Relaxed structures from a DFT study of an adlayer of Al(CH3) on Al/Co-terminated CoAl(110)

They can include metastable forms and reference structures, such as a clean host or a free molecule. Learned potentials proposed many of the starting structures, and made any amorphous part.

A slab (Al33CCo32H3), relaxed in rev-vdW-DF2 with the first 32 atoms held:
69
Lattice="9.8332 0 0 -3.2777 9.2708 0 0 0 25" pbc="T T F"
Al 0 0 6
Co 2.458 0 6
Al 4.917 0 6
Co 7.375 0 6
Co -0.819 2.318 6
Al 1.639 2.318 6
Co 4.097 2.318 6
Al 6.555 2.318 6
Al -1.639 4.635 6
Co 0.819 4.635 6
Al 3.278 4.635 6
Co 5.736 4.635 6
Co -2.458 6.953 6
Al 0 6.953 6
Co 2.458 6.953 6
Al 4.917 6.953 6
Co 0.819 1.159 8.007
Al 3.278 1.159 8.007
Co 5.736 1.159 8.007
Al 8.194 1.159 8.007
Al 0 3.477 8.007
Co 2.458 3.477 8.007
Al 4.917 3.477 8.007
Co 7.375 3.477 8.007
Co -0.819 5.794 8.007
Al 1.639 5.794 8.007
Co 4.097 5.794 8.007
Al 6.555 5.794 8.007
Al -1.639 8.112 8.007
Co 0.819 8.112 8.007
Al 3.278 8.112 8.007
Co 5.736 8.112 8.007
Al 0 -0.001 10.027
Co 2.454 0 9.997
Co 7.382 0 10
Co -0.818 2.314 9.997
Al 1.639 2.318 10.027
Co 4.096 2.321 9.996
Al 6.555 2.318 10.01
Co 0.823 4.635 9.997
Al 3.278 4.636 10.026
Co 5.729 4.636 10
Al 8.185 4.642 10.016
Co 2.461 6.946 10
Co -2.461 6.96 10
Al 0 6.953 10.01
Al 4.917 6.953 10.026
Al 1.648 9.264 10.016
Co 5.767 1.163 11.933
Co 7.343 3.472 11.933
Co -0.826 5.825 11.933
Co 0.826 8.081 11.933
Co 0.834 1.18 11.992
Co 2.444 3.457 11.991
Co 4.093 5.789 11.953
Co 5.74 8.117 11.953
Al 3.33 1.122 12.061
Al -0.053 3.514 12.061
Al 6.556 5.794 12.139
Al 3.277 8.113 12.139
Al 8.219 1.17 12.168
Al 4.892 3.466 12.169
Al 1.637 5.768 12.168
Al -1.637 8.139 12.169
Al 1.64 2.321 13.912
C 1.656 2.322 15.868
H 2.6 1.897 16.241
H 0.828 1.722 16.274
H 1.569 3.346 16.261

A slab (Al34C2Co32H6), relaxed in rev-vdW-DF2 with the first 32 atoms held:
74
Lattice="9.8332 0 0 -3.2777 9.2708 0 0 0 25" pbc="T T F"
Al 0 0 6
Co 2.458 0 6
Al 4.917 0 6
Co 7.375 0 6
Co -0.819 2.318 6
Al 1.639 2.318 6
Co 4.097 2.318 6
Al 6.555 2.318 6
Al -1.639 4.635 6
Co 0.819 4.635 6
Al 3.278 4.635 6
Co 5.736 4.635 6
Co -2.458 6.953 6
Al 0 6.953 6
Co 2.458 6.953 6
Al 4.917 6.953 6
Co 0.819 1.159 8.007
Al 3.278 1.159 8.007
Co 5.736 1.159 8.007
Al 8.194 1.159 8.007
Al 0 3.477 8.007
Co 2.458 3.477 8.007
Al 4.917 3.477 8.007
Co 7.375 3.477 8.007
Co -0.819 5.794 8.007
Al 1.639 5.794 8.007
Co 4.097 5.794 8.007
Al 6.555 5.794 8.007
Al -1.639 8.112 8.007
Co 0.819 8.112 8.007
Al 3.278 8.112 8.007
Co 5.736 8.112 8.007
Al 0.004 0.006 10.025
Co 2.451 0.005 10.005
Al 4.908 0.009 10.009
Co -0.813 2.313 10.005
Al 1.635 2.312 10.025
Co 4.089 2.328 9.994
Al 6.564 2.309 10.009
Al -1.628 4.63 10.009
Co 0.832 4.631 9.994
Al 3.283 4.642 10.037
Co 5.725 4.643 10.006
Co 2.469 6.945 10.006
Al 4.912 6.946 10.037
Al -0.011 6.958 10.009
Co 7.362 6.958 9.994
Co 4.106 9.261 9.994
Co 5.736 1.159 11.926
Co 7.409 3.452 11.932
Co -0.82 5.794 11.926
Co 0.785 8.136 11.931
Co 0.819 1.159 11.964
Co 2.472 3.495 11.979
Co 5.723 8.093 11.979
Al 4.968 3.444 12.069
Al 1.591 5.833 12.069
Co 4.097 5.794 12.135
Al 6.603 5.756 12.069
Al 3.226 8.144 12.069
Al 8.192 1.132 12.166
Al 3.28 1.186 12.166
Al 0.024 3.488 12.166
Al -1.663 8.101 12.166
Al 3.175 4.493 13.95
Al 5.019 7.096 13.95
C 3.046 4.324 15.899
C 5.149 7.263 15.899
H 2.431 3.449 16.16
H 5.757 8.142 16.161
H 2.581 5.215 16.348
H 5.621 6.374 16.346
H 4.037 4.196 16.36
H 4.157 7.382 16.362

A slab (Al34C2Co32H6), relaxed in rev-vdW-DF2 with the first 32 atoms held:
74
Lattice="9.8332 0 0 -3.2777 9.2708 0 0 0 25" pbc="T T F"
Al 0 0 6
Co 2.458 0 6
Al 4.917 0 6
Co 7.375 0 6
Co -0.819 2.318 6
Al 1.639 2.318 6
Co 4.097 2.318 6
Al 6.555 2.318 6
Al -1.639 4.635 6
Co 0.819 4.635 6
Al 3.278 4.635 6
Co 5.736 4.635 6
Co -2.458 6.953 6
Al 0 6.953 6
Co 2.458 6.953 6
Al 4.917 6.953 6
Co 0.819 1.159 8.007
Al 3.278 1.159 8.007
Co 5.736 1.159 8.007
Al 8.194 1.159 8.007
Al 0 3.477 8.007
Co 2.458 3.477 8.007
Al 4.917 3.477 8.007
Co 7.375 3.477 8.007
Co -0.819 5.794 8.007
Al 1.639 5.794 8.007
Co 4.097 5.794 8.007
Al 6.555 5.794 8.007
Al -1.639 8.112 8.007
Co 0.819 8.112 8.007
Al 3.278 8.112 8.007
Co 5.736 8.112 8.007
Al 0 0.001 10.018
Co 7.381 0.003 9.999
Al 1.629 2.324 10.023
Co 4.101 2.323 9.994
Al 6.555 2.317 10.018
Co 9.008 2.314 9.999
Co 0.821 4.642 9.999
Al 3.277 4.635 10.018
Co 5.73 4.627 10.001
Al 8.183 4.643 10.022
Co 2.457 6.946 9.999
Al 4.928 6.945 10.022
Co -2.453 6.961 10.001
Al 0.001 6.953 10.018
Co -0.823 9.266 9.994
Al 1.648 9.264 10.023
Co 7.335 3.467 11.945
Co -0.823 5.835 11.945
Co 4.101 5.753 11.945
Co 5.776 8.122 11.945
Co 5.749 1.14 11.987
Co 0.806 1.178 11.987
Al 3.278 1.159 11.99
Co 2.435 3.482 11.988
Co 0.842 8.106 11.988
Al -0.059 3.518 12.052
Al 6.556 5.794 12.131
Al 3.337 8.07 12.052
Al 8.194 1.159 12.191
Al 4.887 3.435 12.201
Al 1.639 5.794 12.191
Al -1.609 8.154 12.201
Al 1.629 2.323 13.892
Al 1.648 9.265 13.892
C 4.907 0.012 15.851
C 1.648 2.305 15.851
H 4.937 1.041 16.241
H 1.604 1.276 16.241
H 0.774 2.85 16.241
H 2.553 2.789 16.248
H 2.511 8.749 16.241
H 0.731 8.786 16.248

A slab (Al34C2Co32H6), relaxed in rev-vdW-DF2 with the first 32 atoms held:
74
Lattice="9.8332 0 0 -3.2777 9.2708 0 0 0 25" pbc="T T F"
Al 0 0 6
Co 2.458 0 6
Al 4.917 0 6
Co 7.375 0 6
Co -0.819 2.318 6
Al 1.639 2.318 6
Co 4.097 2.318 6
Al 6.555 2.318 6
Al -1.639 4.635 6
Co 0.819 4.635 6
Al 3.278 4.635 6
Co 5.736 4.635 6
Co -2.458 6.953 6
Al 0 6.953 6
Co 2.458 6.953 6
Al 4.917 6.953 6
Co 0.819 1.159 8.007
Al 3.278 1.159 8.007
Co 5.736 1.159 8.007
Al 8.194 1.159 8.007
Al 0 3.477 8.007
Co 2.458 3.477 8.007
Al 4.917 3.477 8.007
Co 7.375 3.477 8.007
Co -0.819 5.794 8.007
Al 1.639 5.794 8.007
Co 4.097 5.794 8.007
Al 6.555 5.794 8.007
Al -1.639 8.112 8.007
Co 0.819 8.112 8.007
Al 3.278 8.112 8.007
Co 5.736 8.112 8.007
Al 0 0 10.018
Al 4.905 0.008 10.022
Co 7.376 0.007 9.999
Al 1.65 2.31 10.022
Co 4.103 2.326 10.001
Al 6.556 2.318 10.018
Co 9.013 2.311 9.999
Al -1.629 4.629 10.023
Co 0.826 4.639 9.999
Al 3.278 4.636 10.018
Co 5.733 4.631 9.994
Co 2.452 6.95 9.999
Co -2.455 6.958 9.994
Al 0 6.952 10.018
Al 4.907 6.96 10.023
Co -0.825 9.263 10.001
Co 0.823 1.118 11.944
Co 5.732 1.2 11.944
Co 2.498 3.486 11.945
Co 0.78 8.102 11.945
Co 7.397 3.47 11.987
Co -0.806 5.774 11.988
Co 4.084 5.814 11.988
Al 6.556 5.794 11.991
Co 5.714 8.119 11.987
Al 3.278 1.159 12.131
Al 0.059 3.435 12.052
Al 3.219 8.154 12.052
Al 8.194 1.159 12.191
Al 4.946 3.518 12.201
Al 1.639 5.794 12.191
Al -1.668 8.07 12.201
Al -1.628 4.626 13.892
Al 4.907 6.963 13.892
C 8.186 4.631 15.851
C 4.927 6.962 15.851
H -0.95 3.869 16.236
H 7.184 4.393 16.239
H 5.929 7.203 16.238
H 4.228 7.721 16.236
H -1.34 5.607 16.254
H 4.624 5.984 16.256

A slab (Al34C2Co32H6), relaxed in rev-vdW-DF2 with the first 32 atoms held:
74
Lattice="9.8332 0 0 -3.2777 9.2708 0 0 0 25" pbc="T T F"
Al 0 0 6
Co 2.458 0 6
Al 4.917 0 6
Co 7.375 0 6
Co -0.819 2.318 6
Al 1.639 2.318 6
Co 4.097 2.318 6
Al 6.555 2.318 6
Al -1.639 4.635 6
Co 0.819 4.635 6
Al 3.278 4.635 6
Co 5.736 4.635 6
Co -2.458 6.953 6
Al 0 6.953 6
Co 2.458 6.953 6
Al 4.917 6.953 6
Co 0.819 1.159 8.007
Al 3.278 1.159 8.007
Co 5.736 1.159 8.007
Al 8.194 1.159 8.007
Al 0 3.477 8.007
Co 2.458 3.477 8.007
Al 4.917 3.477 8.007
Co 7.375 3.477 8.007
Co -0.819 5.794 8.007
Al 1.639 5.794 8.007
Co 4.097 5.794 8.007
Al 6.555 5.794 8.007
Al -1.639 8.112 8.007
Co 0.819 8.112 8.007
Al 3.278 8.112 8.007
Co 5.736 8.112 8.007
Al 0.001 0 10.018
Co 7.381 0.008 10.001
Al 1.648 2.311 10.023
Co 4.103 2.321 9.999
Al 6.556 2.318 10.018
Co 9.01 2.313 9.994
Co 0.823 4.64 9.994
Al 3.278 4.635 10.018
Co 5.73 4.632 9.999
Al 8.185 4.642 10.023
Co 2.453 6.945 10.001
Co -2.457 6.96 9.999
Al -0.001 6.953 10.018
Al 4.905 6.961 10.022
Co -0.821 9.264 9.999
Al 1.65 9.263 10.022
Co 5.776 1.169 11.945
Co 4.057 5.785 11.945
Co 0.823 8.071 11.944
Co 5.732 8.153 11.945
Co 0.842 1.153 11.988
Al 0 3.477 11.992
Co 2.472 3.457 11.988
Co 7.362 3.496 11.988
Co -0.842 5.801 11.987
Al 3.337 1.117 12.051
Al 6.496 5.836 12.052
Al 3.278 8.112 12.131
Al 8.224 1.201 12.201
Al 4.917 3.477 12.191
Al 1.609 5.753 12.201
Al -1.639 8.112 12.191
Al 1.651 2.31 13.892
Al 8.183 4.644 13.892
C 1.636 2.317 15.851
C -1.633 4.64 15.851
H 2.327 1.55 16.236
H 0.633 2.091 16.243
H -0.629 4.87 16.24
H 7.509 5.406 16.236
H 1.955 3.292 16.252
H 7.886 3.665 16.254

A slab (Al35C3Co32H9), relaxed in rev-vdW-DF2 with the first 32 atoms held:
79
Lattice="9.8332 0 0 -3.2777 9.2708 0 0 0 25" pbc="T T F"
Al 0 0 6
Co 2.458 0 6
Al 4.917 0 6
Co 7.375 0 6
Co -0.819 2.318 6
Al 1.639 2.318 6
Co 4.097 2.318 6
Al 6.555 2.318 6
Al -1.639 4.635 6
Co 0.819 4.635 6
Al 3.278 4.635 6
Co 5.736 4.635 6
Co -2.458 6.953 6
Al 0 6.953 6
Co 2.458 6.953 6
Al 4.917 6.953 6
Co 0.819 1.159 8.007
Al 3.278 1.159 8.007
Co 5.736 1.159 8.007
Al 8.194 1.159 8.007
Al 0 3.477 8.007
Co 2.458 3.477 8.007
Al 4.917 3.477 8.007
Co 7.375 3.477 8.007
Co -0.819 5.794 8.007
Al 1.639 5.794 8.007
Co 4.097 5.794 8.007
Al 6.555 5.794 8.007
Al -1.639 8.112 8.007
Co 0.819 8.112 8.007
Al 3.278 8.112 8.007
Co 5.736 8.112 8.007
Al 0.003 0.005 10.016
Co 2.453 0 10.004
Al 4.906 0.007 10.015
Al 1.624 2.318 10.021
Co 4.093 2.327 9.994
Al 6.565 2.312 10.016
Co 9.013 2.312 10.006
Al -1.626 4.629 10.014
Co 0.832 4.638 9.997
Al 3.285 4.644 10.031
Co 5.726 4.637 10.01
Co 2.463 6.945 10.004
Al 4.922 6.942 10.029
Al -0.012 6.957 10.015
Co 7.369 6.957 9.996
Co 4.102 9.267 9.993
Co 7.41 3.447 11.943
Co -0.814 5.797 11.937
Co 5.722 1.136 11.974
Co 0.782 1.151 11.956
Co 2.463 3.523 11.97
Al 3.277 8.11 11.999
Co 5.749 8.096 11.973
Co 0.801 8.151 11.987
Al 3.22 1.221 12.07
Al 4.968 3.42 12.085
Co 4.113 5.778 12.129
Al 6.61 5.753 12.061
Al 1.595 5.853 12.089
Al 8.166 1.119 12.195
Al 0.024 3.485 12.158
Al -1.642 8.107 12.186
Al 4.914 0.027 13.891
Al 3.183 4.489 13.947
Al 5.033 7.097 13.934
C 4.903 0.027 15.853
C 3.055 4.31 15.898
C 5.131 7.281 15.886
H 4.125 0.714 16.224
H 2.518 3.384 16.156
H 5.596 8.244 16.15
H 5.869 0.365 16.261
H 2.501 5.155 16.338
H 5.746 6.477 16.322
H 1.407 8.297 16.256
H 4.047 4.279 16.374
H 4.139 7.235 16.361

A slab (Al35C3Co32H9), relaxed in rev-vdW-DF2 with the first 32 atoms held:
79
Lattice="9.8332 0 0 -3.2777 9.2708 0 0 0 25" pbc="T T F"
Al 0 0 6
Co 2.458 0 6
Al 4.917 0 6
Co 7.375 0 6
Co -0.819 2.318 6
Al 1.639 2.318 6
Co 4.097 2.318 6
Al 6.555 2.318 6
Al -1.639 4.635 6
Co 0.819 4.635 6
Al 3.278 4.635 6
Co 5.736 4.635 6
Co -2.458 6.953 6
Al 0 6.953 6
Co 2.458 6.953 6
Al 4.917 6.953 6
Co 0.819 1.159 8.007
Al 3.278 1.159 8.007
Co 5.736 1.159 8.007
Al 8.194 1.159 8.007
Al 0 3.477 8.007
Co 2.458 3.477 8.007
Al 4.917 3.477 8.007
Co 7.375 3.477 8.007
Co -0.819 5.794 8.007
Al 1.639 5.794 8.007
Co 4.097 5.794 8.007
Al 6.555 5.794 8.007
Al -1.639 8.112 8.007
Co 0.819 8.112 8.007
Al 3.278 8.112 8.007
Co 5.736 8.112 8.007
Al 0 0 10.021
Co 2.469 0.003 9.996
Al 4.916 -0.001 10.035
Co -0.82 2.329 9.996
Al 1.638 2.316 10.005
Co 4.093 2.307 10
Al 6.544 2.326 10.021
Al -1.639 4.635 10.034
Co 0.81 4.628 10
Al 3.278 4.635 10.022
Co 5.745 4.643 10.001
Al 0.011 6.945 10.021
Co 7.375 6.942 9.996
Co 2.462 6.964 10.001
Al 4.918 6.955 10.007
Co 4.086 9.268 9.997
Co 2.419 3.421 11.939
Co 4.136 5.849 11.94
Co 0.828 1.17 11.986
Co 5.726 1.192 11.994
Al 8.188 1.163 11.994
Co 7.339 3.474 11.997
Co -0.784 5.795 11.994
Al -1.632 8.107 11.991
Co 0.829 8.076 11.997
Co 5.73 8.103 11.99
Al 4.853 3.521 12.054
Al 1.702 5.749 12.055
Al 3.282 1.12 12.213
Al -0.038 3.467 12.213
Al 6.593 5.803 12.213
Al 3.274 8.15 12.213
Al 0.007 0.002 13.877
Al 6.535 2.327 13.903
Al 0.013 6.938 13.903
C 0.034 0.014 15.839
C 6.513 2.322 15.864
C -0.001 6.921 15.864
H 1.069 0.077 16.213
H 9.322 0.889 16.228
H 5.573 2.767 16.23
H 0.638 6.105 16.239
H 6.575 1.298 16.263
H 7.347 2.909 16.28
H -1.018 6.753 16.252
H 0.377 7.866 16.282
H 6.125 8.379 16.257

A slab (Al35C3Co32H9), relaxed in rev-vdW-DF2 with the first 32 atoms held:
79
Lattice="9.8332 0 0 -3.2777 9.2708 0 0 0 25" pbc="T T F"
Al 0 0 6
Co 2.458 0 6
Al 4.917 0 6
Co 7.375 0 6
Co -0.819 2.318 6
Al 1.639 2.318 6
Co 4.097 2.318 6
Al 6.555 2.318 6
Al -1.639 4.635 6
Co 0.819 4.635 6
Al 3.278 4.635 6
Co 5.736 4.635 6
Co -2.458 6.953 6
Al 0 6.953 6
Co 2.458 6.953 6
Al 4.917 6.953 6
Co 0.819 1.159 8.007
Al 3.278 1.159 8.007
Co 5.736 1.159 8.007
Al 8.194 1.159 8.007
Al 0 3.477 8.007
Co 2.458 3.477 8.007
Al 4.917 3.477 8.007
Co 7.375 3.477 8.007
Co -0.819 5.794 8.007
Al 1.639 5.794 8.007
Co 4.097 5.794 8.007
Al 6.555 5.794 8.007
Al -1.639 8.112 8.007
Co 0.819 8.112 8.007
Al 3.278 8.112 8.007
Co 5.736 8.112 8.007
Al 0 0 10.022
Co 2.468 0.007 10.001
Al 4.917 0 10.034
Co -0.816 2.329 10
Al 1.641 2.32 10.007
Co 4.098 2.307 9.997
Al 6.566 2.31 10.021
Al -1.639 4.636 10.035
Co 0.808 4.632 9.996
Al 3.278 4.635 10.021
Co 5.747 4.638 9.997
Co 7.371 6.942 10.001
Al -0.011 6.961 10.021
Co 2.458 6.965 9.996
Al 4.915 6.951 10.006
Co 4.088 9.264 10
Co 0.858 1.213 11.94
Co 5.698 8.057 11.94
Co 5.772 1.161 11.995
Co 7.385 3.442 11.996
Co 2.451 3.467 11.988
Al 4.923 3.473 11.996
Co -0.829 5.829 11.996
Al 1.632 5.8 11.988
Co 4.104 5.805 11.987
Co 0.784 8.11 11.995
Al 8.258 1.114 12.053
Al -1.702 8.157 12.056
Al 3.315 1.168 12.213
Al -0.004 3.515 12.213
Al 6.56 5.756 12.213
Al 3.241 8.103 12.213
Al 6.576 2.302 13.902
Al 3.27 4.644 13.877
Al -0.012 6.963 13.903
C 3.245 4.671 15.839
C 6.598 2.282 15.864
C -0.001 6.959 15.864
H 7.445 1.673 16.22
H 4.074 4.069 16.246
H 2.305 4.253 16.23
H 3.357 5.697 16.222
H -0.871 7.516 16.248
H 5.675 1.844 16.273
H 6.717 3.296 16.277
H -0.056 5.934 16.263
H 0.907 7.437 16.262

A slab (Al35C3Co32H9), relaxed in rev-vdW-DF2 with the first 32 atoms held:
79
Lattice="9.8332 0 0 -3.2777 9.2708 0 0 0 25" pbc="T T F"
Al 0 0 6
Co 2.458 0 6
Al 4.917 0 6
Co 7.375 0 6
Co -0.819 2.318 6
Al 1.639 2.318 6
Co 4.097 2.318 6
Al 6.555 2.318 6
Al -1.639 4.635 6
Co 0.819 4.635 6
Al 3.278 4.635 6
Co 5.736 4.635 6
Co -2.458 6.953 6
Al 0 6.953 6
Co 2.458 6.953 6
Al 4.917 6.953 6
Co 0.819 1.159 8.007
Al 3.278 1.159 8.007
Co 5.736 1.159 8.007
Al 8.194 1.159 8.007
Al 0 3.477 8.007
Co 2.458 3.477 8.007
Al 4.917 3.477 8.007
Co 7.375 3.477 8.007
Co -0.819 5.794 8.007
Al 1.639 5.794 8.007
Co 4.097 5.794 8.007
Al 6.555 5.794 8.007
Al -1.639 8.112 8.007
Co 0.819 8.112 8.007
Al 3.278 8.112 8.007
Co 5.736 8.112 8.007
Al 0 0 10.021
Co 2.469 0.003 9.996
Al 4.916 0 10.034
Co -0.82 2.329 9.996
Al 1.638 2.316 10.006
Co 4.094 2.307 10
Al 6.544 2.326 10.021
Al -1.639 4.635 10.035
Co 0.81 4.628 10
Al 3.278 4.635 10.022
Co 5.745 4.643 10.001
Al 0.011 6.945 10.021
Co 7.376 6.942 9.997
Co 2.462 6.964 10
Al 4.918 6.955 10.007
Co 4.086 9.267 9.996
Co 2.42 3.422 11.939
Co 4.136 5.849 11.94
Co 0.827 1.17 11.986
Co 5.726 1.193 11.995
Al 8.188 1.164 11.991
Co 7.339 3.474 11.996
Co -0.784 5.796 11.995
Al -1.632 8.108 11.994
Co 0.829 8.077 11.996
Co 5.73 8.103 11.989
Al 4.853 3.521 12.055
Al 1.702 5.749 12.054
Al 3.282 1.121 12.213
Al -0.037 3.468 12.213
Al 6.593 5.803 12.213
Al 3.274 8.15 12.213
Al -0.001 0.006 13.877
Al 6.539 2.326 13.903
Al 0.018 6.939 13.902
C 0 0.032 15.839
C 6.534 2.314 15.864
C 0.027 6.923 15.864
H -0.277 1.03 16.215
H 5.568 2.686 16.241
H 0.77 6.195 16.229
H -2.275 9.069 16.229
H 6.676 1.295 16.256
H 7.328 2.957 16.274
H -0.954 6.63 16.268
H 0.293 7.909 16.275
H 5.848 8.568 16.253

A slab (Al36C4Co32H12), relaxed in rev-vdW-DF2 with the first 32 atoms held:
84
Lattice="9.8332 0 0 -3.2777 9.2708 0 0 0 25" pbc="T T F"
Al 0 0 6
Co 2.458 0 6
Al 4.917 0 6
Co 7.375 0 6
Co -0.819 2.318 6
Al 1.639 2.318 6
Co 4.097 2.318 6
Al 6.555 2.318 6
Al -1.639 4.635 6
Co 0.819 4.635 6
Al 3.278 4.635 6
Co 5.736 4.635 6
Co -2.458 6.953 6
Al 0 6.953 6
Co 2.458 6.953 6
Al 4.917 6.953 6
Co 0.819 1.159 8.007
Al 3.278 1.159 8.007
Co 5.736 1.159 8.007
Al 8.194 1.159 8.007
Al 0 3.477 8.007
Co 2.458 3.477 8.007
Al 4.917 3.477 8.007
Co 7.375 3.477 8.007
Co -0.819 5.794 8.007
Al 1.639 5.794 8.007
Co 4.097 5.794 8.007
Al 6.555 5.794 8.007
Al -1.639 8.112 8.007
Co 0.819 8.112 8.007
Al 3.278 8.112 8.007
Co 5.736 8.112 8.007
Al 0.015 0 10.022
Co 2.454 0.003 10.015
Co 7.379 0.006 9.994
Co -0.819 2.318 10.012
Al 1.644 2.304 10.023
Co 4.097 2.318 9.994
Al 6.55 2.332 10.023
Co 0.815 4.629 9.994
Al 3.27 4.648 10.015
Co 5.74 4.632 10.015
Al 8.18 4.635 10.022
Co -2.458 6.953 9.993
Al 0.015 6.95 10.014
Co 2.458 6.953 10.01
Al 4.901 6.956 10.014
Al 1.647 9.258 10.014
Co 5.756 1.18 11.963
Al 8.197 1.162 12.01
Al -0.003 3.474 12.012
Co 2.439 3.455 11.963
Co -0.833 5.769 11.961
Co 4.057 5.822 11.955
Co 0.86 8.084 11.955
Co 5.749 8.137 11.961
Co 0.848 1.138 12.128
Al 3.355 1.125 12.076
Al 4.84 3.509 12.077
Co 7.346 3.498 12.129
Al 6.497 5.856 12.072
Al -1.581 8.051 12.074
Al 1.61 5.754 12.189
Al 3.306 8.152 12.189
Al 6.433 2.177 13.934
Al 1.766 2.455 13.933
Al -1.558 4.812 13.933
Al 6.471 9.098 13.933
C 6.287 2.013 15.888
C 1.921 2.602 15.888
C -1.474 5.022 15.886
C 6.374 8.9 15.886
H -0.993 5.98 16.139
H 5.846 7.969 16.144
H 5.991 0.988 16.161
H 2.305 3.596 16.166
H 2.629 1.847 16.269
H 5.51 2.699 16.265
H 7.354 5.012 16.337
H -2.454 8.862 16.337
H 9.11 0.465 16.357
H 7.223 2.255 16.413
H 0.963 2.444 16.407
H -0.89 4.217 16.359

A slab (Al36C4Co32H12), relaxed in rev-vdW-DF2 with the first 32 atoms held:
84
Lattice="9.8332 0 0 -3.2777 9.2708 0 0 0 25" pbc="T T F"
Al 0 0 6
Co 2.458 0 6
Al 4.917 0 6
Co 7.375 0 6
Co -0.819 2.318 6
Al 1.639 2.318 6
Co 4.097 2.318 6
Al 6.555 2.318 6
Al -1.639 4.635 6
Co 0.819 4.635 6
Al 3.278 4.635 6
Co 5.736 4.635 6
Co -2.458 6.953 6
Al 0 6.953 6
Co 2.458 6.953 6
Al 4.917 6.953 6
Co 0.819 1.159 8.007
Al 3.278 1.159 8.007
Co 5.736 1.159 8.007
Al 8.194 1.159 8.007
Al 0 3.477 8.007
Co 2.458 3.477 8.007
Al 4.917 3.477 8.007
Co 7.375 3.477 8.007
Co -0.819 5.794 8.007
Al 1.639 5.794 8.007
Co 4.097 5.794 8.007
Al 6.555 5.794 8.007
Al -1.639 8.112 8.007
Co 0.819 8.112 8.007
Al 3.278 8.112 8.007
Co 5.736 8.112 8.007
Al 0.015 0 10.023
Co 2.454 0.003 10.015
Co 7.379 0.006 9.995
Co -0.82 2.317 10.012
Al 1.644 2.304 10.022
Co 4.097 2.318 9.993
Al 6.551 2.332 10.022
Co 0.815 4.63 9.994
Al 3.27 4.649 10.014
Co 5.741 4.633 10.015
Al 8.18 4.635 10.023
Co -2.458 6.953 9.994
Al 0.015 6.95 10.014
Co 2.458 6.953 10.01
Al 4.902 6.956 10.014
Al 1.647 9.258 10.014
Co 5.755 1.18 11.962
Al 8.196 1.162 12.013
Al -0.002 3.473 12.01
Co 2.439 3.456 11.962
Co -0.833 5.768 11.963
Co 4.057 5.823 11.955
Co 0.86 8.084 11.955
Co 5.75 8.138 11.963
Co 0.849 1.139 12.128
Al 3.355 1.125 12.075
Al 4.839 3.511 12.073
Co 7.345 3.497 12.129
Al 6.499 5.856 12.077
Al -1.581 8.05 12.074
Al 1.61 5.754 12.189
Al 3.306 8.153 12.189
Al 6.417 2.183 13.933
Al 1.771 2.456 13.933
Al -1.549 4.799 13.933
Al 6.473 9.102 13.933
C 6.248 2.033 15.886
C 1.917 2.618 15.887
C -1.449 4.996 15.887
C 6.404 8.898 15.888
H 5.512 1.254 16.139
H 2.592 3.448 16.146
H -0.592 5.632 16.161
H 5.633 8.163 16.168
H 2.318 1.695 16.337
H 5.914 2.981 16.336
H 7.469 5.485 16.262
H -2.459 8.533 16.264
H 9.463 0.572 16.41
H 7.204 1.758 16.36
H 0.941 2.818 16.356
H -1.35 4.036 16.414

A slab (Al36C4Co32H12), relaxed in rev-vdW-DF2 with the first 32 atoms held:
84
Lattice="9.8332 0 0 -3.2777 9.2708 0 0 0 25" pbc="T T F"
Al 0 0 6
Co 2.458 0 6
Al 4.917 0 6
Co 7.375 0 6
Co -0.819 2.318 6
Al 1.639 2.318 6
Co 4.097 2.318 6
Al 6.555 2.318 6
Al -1.639 4.635 6
Co 0.819 4.635 6
Al 3.278 4.635 6
Co 5.736 4.635 6
Co -2.458 6.953 6
Al 0 6.953 6
Co 2.458 6.953 6
Al 4.917 6.953 6
Co 0.819 1.159 8.007
Al 3.278 1.159 8.007
Co 5.736 1.159 8.007
Al 8.194 1.159 8.007
Al 0 3.477 8.007
Co 2.458 3.477 8.007
Al 4.917 3.477 8.007
Co 7.375 3.477 8.007
Co -0.819 5.794 8.007
Al 1.639 5.794 8.007
Co 4.097 5.794 8.007
Al 6.555 5.794 8.007
Al -1.639 8.112 8.007
Co 0.819 8.112 8.007
Al 3.278 8.112 8.007
Co 5.736 8.112 8.007
Co 2.461 0.001 10.005
Co 7.368 0 10.001
Al 9.817 0 10.013
Co -0.812 2.318 10.001
Al 1.635 2.332 10.024
Co 4.094 2.317 10.005
Al 6.572 2.318 10.013
Co 0.822 4.636 10.005
Al 3.282 4.621 10.024
Co 5.729 4.635 10.001
Al 8.178 4.635 10.013
Co -2.451 6.953 10.001
Al -0.004 6.967 10.024
Co 2.455 6.953 10.005
Al 4.933 6.953 10.013
Al 1.643 9.257 10.024
Co 7.375 3.477 11.947
Co 5.736 8.112 11.947
Co 5.753 1.118 11.972
Co 0.803 1.2 11.972
Al 3.278 1.159 12.005
Co -0.836 5.835 11.972
Al 1.639 5.794 12.005
Co 4.114 5.753 11.972
Al 4.969 3.414 12.081
Al -0.053 3.539 12.081
Co 2.458 3.476 12.121
Al 3.33 8.049 12.08
Co 0.82 8.112 12.121
Al -1.691 8.175 12.08
Al 8.194 1.159 12.178
Al 6.556 5.794 12.178
Al 5.029 0.135 13.934
Al 1.529 2.18 13.934
Al 3.387 4.773 13.934
Al -0.112 6.818 13.934
C 5.159 0.306 15.889
C 1.414 1.999 15.889
C 3.501 4.951 15.889
C -0.238 6.649 15.889
H 0.981 1.022 16.153
H 5.605 1.277 16.155
H -0.683 5.678 16.157
H 3.933 5.928 16.155
H 0.758 2.78 16.309
H 4.156 4.17 16.309
H -0.885 7.441 16.302
H 2.53 8.786 16.3
H 4.181 0.224 16.387
H 2.394 2.091 16.381
H 2.52 4.858 16.38
H 0.741 6.731 16.385
